Relaxed surfaces of LaMnSi (P4/nmm)

Miller indices refer to the conventional cell with roughly a = 4.2 Å, c = 7.4 Å. A slab's termination, or an adsorbate's site, needn't be the most stable one. Unless it was free, the lattice is the bulk crystal's, which may come from another functional.

A (001) slab (4 La, 4 Mn and 4 Si atoms), relaxed in r2SCAN:
12
Lattice="4.2034 0 0 0 4.2034 0 0 0 28.1532" pbc="T T F"
La 1.051 1.051 7.895
Si 3.153 3.153 8.86
Mn 3.153 1.051 10.301
Mn 1.051 3.153 10.301
Si 1.051 1.051 11.755
La 3.153 3.153 12.777
La 1.051 1.051 15.377
Si 3.153 3.153 16.398
Mn 3.153 1.051 17.852
Mn 1.051 3.153 17.852
Si 1.051 1.051 19.294
La 3.153 3.153 20.258

A (001) slab with H added as an adsorbate (1 H, 16 La, 16 Mn and 16 Si atoms), relaxed in r2SCAN with the first 24 atoms held:
49
Lattice="8.4067 0 0 0 8.4067 0 0 0 28.1532" pbc="T T F"
La 1.051 1.051 6.645
La 5.254 1.051 6.645
La 1.051 5.254 6.645
La 5.254 5.254 6.645
Si 3.153 3.153 7.61
Si 7.356 3.153 7.61
Si 3.153 7.356 7.61
Si 7.356 7.356 7.61
Mn 3.153 1.051 9.051
Mn 7.356 1.051 9.051
Mn 1.051 3.153 9.051
Mn 5.254 3.153 9.051
Mn 3.153 5.254 9.051
Mn 7.356 5.254 9.051
Mn 1.051 7.356 9.051
Mn 5.254 7.356 9.051
Si 1.051 1.051 10.505
Si 5.254 1.051 10.505
Si 1.051 5.254 10.505
Si 5.254 5.254 10.505
La 3.153 3.153 11.527
La 7.356 3.153 11.527
La 3.153 7.356 11.527
La 7.356 7.356 11.527
La 1.05 1.051 14.129
La 5.255 1.051 14.129
La 1.052 5.254 14.113
La 5.253 5.254 14.113
Si 3.153 3.16 15.132
Si 7.356 3.168 15.149
Si 3.153 7.348 15.132
Si 7.356 7.341 15.149
Mn 3.153 1.051 16.587
Mn 7.357 1.051 16.553
Mn 1.069 3.181 16.602
Mn 5.236 3.181 16.601
Mn 3.153 5.254 16.636
Mn 7.356 5.254 16.629
Mn 1.069 7.328 16.602
Mn 5.236 7.327 16.601
Si 1.018 1.051 17.985
Si 5.287 1.051 17.985
Si 1.069 5.254 18.099
Si 5.236 5.254 18.099
La 7.356 3.136 18.989
La 7.356 7.372 18.989
La 3.153 2.988 19.147
La 3.153 7.52 19.147
H 3.153 1.051 20.499

A (001) slab with N added as an adsorbate (16 La, 16 Mn, 1 N and 16 Si atoms), relaxed in r2SCAN with the first 24 atoms held:
49
Lattice="8.4067 0 0 0 8.4067 0 0 0 28.1532" pbc="T T F"
La 1.051 1.051 6.645
La 5.254 1.051 6.645
La 1.051 5.254 6.645
La 5.254 5.254 6.645
Si 3.153 3.153 7.61
Si 7.356 3.153 7.61
Si 3.153 7.356 7.61
Si 7.356 7.356 7.61
Mn 3.153 1.051 9.051
Mn 7.356 1.051 9.051
Mn 1.051 3.153 9.051
Mn 5.254 3.153 9.051
Mn 3.153 5.254 9.051
Mn 7.356 5.254 9.051
Mn 1.051 7.356 9.051
Mn 5.254 7.356 9.051
Si 1.051 1.051 10.505
Si 5.254 1.051 10.505
Si 1.051 5.254 10.505
Si 5.254 5.254 10.505
La 3.153 3.153 11.527
La 7.356 3.153 11.527
La 3.153 7.356 11.527
La 7.356 7.356 11.527
La 1.054 1.051 14.122
La 5.254 1.051 14.128
La 1.054 5.254 14.118
La 5.254 5.254 14.122
Si 7.344 3.137 15.148
Si 7.344 7.372 15.148
Si 3.168 3.141 15.158
Si 3.168 7.368 15.158
Mn 7.299 5.254 16.543
Mn 1.052 3.093 16.55
Mn 3.215 5.254 16.557
Mn 1.052 7.415 16.55
Mn 3.183 1.051 16.682
Mn 7.33 1.051 16.681
Mn 5.26 3.124 16.682
Mn 5.26 7.384 16.682
Si 1.055 5.254 17.791
Si 1.053 1.051 18.072
Si 5.26 5.254 18.072
Si 5.258 1.051 18.196
La 2.957 3.349 19.09
La 7.568 3.363 19.099
La 7.568 7.145 19.099
La 2.957 7.159 19.09
N 1.022 5.254 19.573

A (001) slab (16 La, 16 Mn and 16 Si atoms), relaxed in r2SCAN with the first 24 atoms held:
48
Lattice="8.4067 0 0 0 8.4067 0 0 0 28.1532" pbc="T T F"
La 1.051 1.051 6.645
La 5.254 1.051 6.645
La 1.051 5.254 6.645
La 5.254 5.254 6.645
Si 3.153 3.153 7.61
Si 7.356 3.153 7.61
Si 3.153 7.356 7.61
Si 7.356 7.356 7.61
Mn 3.153 1.051 9.051
Mn 7.356 1.051 9.051
Mn 1.051 3.153 9.051
Mn 5.254 3.153 9.051
Mn 3.153 5.254 9.051
Mn 7.356 5.254 9.051
Mn 1.051 7.356 9.051
Mn 5.254 7.356 9.051
Si 1.051 1.051 10.505
Si 5.254 1.051 10.505
Si 1.051 5.254 10.505
Si 5.254 5.254 10.505
La 3.153 3.153 11.527
La 7.356 3.153 11.527
La 3.153 7.356 11.527
La 7.356 7.356 11.527
La 1.047 1.051 14.126
La 5.25 1.051 14.125
La 1.047 5.254 14.12
La 5.25 5.254 14.126
Si 7.354 3.155 15.149
Si 7.354 7.354 15.149
Si 3.146 3.155 15.151
Si 3.146 7.353 15.151
Mn 3.146 1.051 16.605
Mn 7.354 1.051 16.603
Mn 1.046 3.155 16.609
Mn 5.25 3.155 16.604
Mn 3.146 5.254 16.611
Mn 7.355 5.254 16.607
Mn 1.046 7.353 16.609
Mn 5.25 7.354 16.604
Si 1.047 1.051 18.046
Si 5.25 1.051 18.046
Si 5.251 5.254 18.046
Si 1.046 5.254 18.06
La 3.152 3.15 19.016
La 7.35 3.15 19.014
La 3.152 7.359 19.016
La 7.35 7.359 19.014
